Relaxed crystal structures

Nb3TeI7 (P3m1), relaxed in HSE06+D3:
{"group": "P3m1", "cell": {"a": 7.538, "c": 6.661}, "sites": [["Nb", "3d", 0.1328, 0.8672, 0], ["Te", "1a", 0, 0, 0.3069], ["I", "1b", "1/3", "2/3", 0.7828], ["I", "3d", 0.5014, 0.4986, 0.2307], ["I", "3d", 0.8294, 0.1706, 0.7298]]}

NbS2I2 (C2/m), relaxed in HSE06+D3:
{"group": "C2/m", "cell": {"a": 6.957, "b": 11.526, "c": 7.097, "beta": 109.3}, "sites": [["Nb", "4g", 0, 0.1216, 0], ["S", "4i", 0.3061, 0, 0.1312], ["S", "4i", 0.1281, 0, 0.3026], ["I", "8j", 0.2578, 0.3029, 0.243]]}

NaNbS2 (P63/mmc), relaxed in HSE06+D3:
{"group": "P6_3/mmc", "cell": {"a": 3.334, "c": 13.886}, "sites": [["Na", "2a", 0, 0, 0], ["Nb", "2b", 0, 0, 0.25], ["S", "4f", "1/3", "2/3", 0.1387]]}

Na4NbS2F3 (R3m), relaxed in HSE06+D3:
{"group": "R3m", "cell": {"a": 3.298, "c": 44.085}, "sites": [["Nb", "3a", 0, 0, 0], ["S", "3a", 0, 0, 0.702], ["S", "3a", 0, 0, 0.6314], ["Na", "3a", 0, 0, 0.0795], ["Na", "3a", 0, 0, 0.8044], ["Na", "3a", 0, 0, 0.5294], ["Na", "3a", 0, 0, 0.2543], ["F", "3a", 0, 0, 0.442], ["F", "3a", 0, 0, 0.1669], ["F", "3a", 0, 0, 0.8917]]}

K4NbS2F3 (R3m), relaxed in HSE06+D3:
{"group": "R3m", "cell": {"a": 3.48, "c": 51.639}, "sites": [["Nb", "3a", 0, 0, 0], ["S", "3a", 0, 0, 0.6958], ["S", "3a", 0, 0, 0.6377], ["K", "3a", 0, 0, 0.0734], ["K", "3a", 0, 0, 0.8026], ["K", "3a", 0, 0, 0.5319], ["K", "3a", 0, 0, 0.2612], ["F", "3a", 0, 0, 0.4379], ["F", "3a", 0, 0, 0.1672], ["F", "3a", 0, 0, 0.8965]]}

Na4NbS2F3 (R3m), relaxed in HSE06+D3:
{"group": "R3m", "cell": {"a": 3.286, "c": 44.807}, "sites": [["Nb", "3a", 0, 0, 0], ["S", "3a", 0, 0, 0.3681], ["S", "3a", 0, 0, 0.2985], ["Na", "3a", 0, 0, 0.0784], ["Na", "3a", 0, 0, 0.4712], ["Na", "3a", 0, 0, 0.1974], ["Na", "3a", 0, 0, 0.9216], ["F", "3a", 0, 0, 0.7739], ["F", "3a", 0, 0, 0.8352], ["F", "3a", 0, 0, 0.5595]]}

Na4NbS2F3 (P3m1), relaxed in HSE06+D3:
{"group": "P3m1", "cell": {"a": 3.29, "c": 14.834}, "sites": [["Nb", "1a", 0, 0, 0], ["S", "1b", "1/3", "2/3", 0.1052], ["S", "1b", "1/3", "2/3", 0.8949], ["Na", "1a", 0, 0, 0.2395], ["Na", "1c", "2/3", "1/3", 0.4167], ["Na", "1b", "1/3", "2/3", 0.5902], ["Na", "1a", 0, 0, 0.7634], ["F", "1b", "1/3", "2/3", 0.3299], ["F", "1a", 0, 0, 0.5035], ["F", "1c", "2/3", "1/3", 0.6767]]}
